Relaxed surfaces of TlAsO2 (Pbcm)

Miller indices refer to the conventional cell with roughly a = 7.3 Å, b = 7.5 Å, c = 5.4 Å. A slab's termination, or an adsorbate's site, needn't be the most stable one. Unless it was free, the lattice is the bulk crystal's, which may come from another functional.

A (100) slab (8 As, 16 O and 8 Tl atoms), relaxed in r2SCAN with the first 16 atoms held:
32
Lattice="5.3845 0 0 0 7.5918 0 0 0 27.3938" pbc="T T F"
Tl 4.038 4.523 10.997
Tl 1.346 6.865 10.997
O 1.346 4.184 11.766
O 4.038 7.204 11.766
O 0 1.898 11.984
O 2.692 1.898 11.984
As 4.038 0.956 12.807
As 1.346 2.84 12.807
As 4.038 4.752 14.587
As 1.346 6.636 14.587
O 0 5.694 15.41
O 2.692 5.694 15.41
O 1.346 0.388 15.627
O 4.038 3.408 15.627
Tl 4.038 0.727 16.397
Tl 1.346 3.069 16.397
As 4.038 4.778 7.278
As 1.346 6.61 7.278
O 0 5.694 8.147
O 2.692 5.694 8.147
O 1.346 0.397 8.274
O 4.038 3.398 8.274
Tl 4.038 0.724 9.061
Tl 1.346 3.072 9.061
Tl 4.038 4.52 18.333
Tl 1.346 6.867 18.333
O 1.346 4.193 19.12
O 4.038 7.194 19.12
O 0 1.898 19.247
O 2.692 1.898 19.247
As 4.038 0.982 20.115
As 1.346 2.814 20.115

A (110) slab (12 As, 24 O and 12 Tl atoms), relaxed in r2SCAN with the first 18 atoms held:
48
Lattice="5.3845 0 0 0 10.5922 0 0 0 29.872" pbc="T T F"
Tl 1.346 1.217 12.084
Tl 4.038 3.644 12.494
O 1.346 3.938 13.282
O 1.346 9.351 13.402
As 1.346 7.662 13.593
Tl 4.038 10.13 13.717
O 0 7.56 14.84
O 2.692 7.56 14.84
As 4.038 6.311 14.907
O 0 2.451 15.032
O 2.692 2.451 15.032
As 1.346 3.7 14.965
Tl 1.346 10.474 16.155
As 4.038 2.35 16.279
O 4.038 0.661 16.47
O 4.038 6.074 16.59
Tl 1.346 6.368 17.378
Tl 4.038 8.795 17.788
Tl 4.038 9.309 7.426
Tl 4.038 5.295 8.181
O 1.346 9.809 8.159
As 1.346 2.694 8.343
O 1.346 4.393 8.291
As 4.038 1.299 9.59
O 2.695 2.531 9.603
O 5.381 2.531 9.603
O 2.724 8.034 9.59
O 5.353 8.034 9.59
As 1.346 9.268 9.748
O 4.038 5.983 10.635
Tl 1.346 5.263 10.767
As 4.038 7.691 10.807
O 4.038 0.914 11.249
O 1.346 9.098 18.623
As 1.346 2.321 19.065
Tl 4.038 4.749 19.105
O 1.346 4.028 19.237
As 4.038 0.743 20.124
O 0.032 1.977 20.282
O 2.66 1.977 20.282
O 0.003 7.481 20.269
O 2.689 7.481 20.269
As 1.346 8.712 20.282
As 4.038 7.318 21.529
O 4.038 5.618 21.581
O 4.038 0.203 21.713
Tl 1.346 4.717 21.691
Tl 1.346 0.703 22.446

A (210) slab (16 As, 32 O and 16 Tl atoms), relaxed in r2SCAN with the first 22 atoms held:
64
Lattice="5.3845 0 0 0 16.8849 0 0 0 28.8351" pbc="T T F"
O 0 3.889 11.806
O 2.692 3.889 11.806
O 1.346 10.996 12.512
O 4.038 1.929 13.002
O 0 9.036 13.708
O 2.692 9.036 13.708
Tl 1.346 1.961 13.842
Tl 1.346 6.244 13.968
As 1.346 10.243 14.036
As 1.346 14.435 13.975
O 1.346 16.099 14.323
O 4.038 6.885 14.512
As 4.038 12.74 14.799
As 4.038 8.549 14.86
Tl 4.038 16.74 14.867
Tl 4.038 4.137 14.993
O 0 13.948 15.127
O 2.692 13.948 15.127
O 1.346 4.169 15.833
O 4.038 11.987 16.323
O 0 2.209 17.029
O 2.692 2.209 17.029
Tl 1.346 15.55 6.6
As 1.346 11.673 7.476
O 1.346 13.342 7.865
As 4.038 9.988 8.176
O 1.346 0.063 8.416
Tl 4.038 14.075 8.533
O 0.002 11.176 8.622
O 2.69 11.176 8.622
O 4.038 9.084 9.615
As 1.346 0.125 10.101
O 0.007 15.78 10.375
O 2.685 15.78 10.375
Tl 1.346 8.898 10.507
As 1.346 4.388 10.651
Tl 1.346 13.133 10.742
O 1.346 6.052 11.033
O 4.038 13.757 11.195
As 4.038 2.678 11.468
As 4.038 15.443 11.536
Tl 4.038 6.689 11.589
Tl 4.038 11.052 11.686
Tl 1.346 11.931 17.149
Tl 1.346 16.295 17.246
As 1.346 7.54 17.3
As 1.346 3.42 17.367
O 1.346 9.226 17.64
O 4.038 0.046 17.802
Tl 4.038 9.85 18.093
As 4.038 1.711 18.185
Tl 4.038 14.085 18.328
O 2.699 7.203 18.46
O 5.377 7.203 18.46
As 4.038 5.973 18.734
O 1.346 13.9 19.22
O 2.694 11.808 20.213
O 5.383 11.808 20.213
Tl 1.346 8.908 20.303
O 4.038 6.035 20.419
As 1.346 12.996 20.659
O 4.038 9.641 20.97
As 4.038 11.311 21.359
Tl 4.038 7.433 22.235
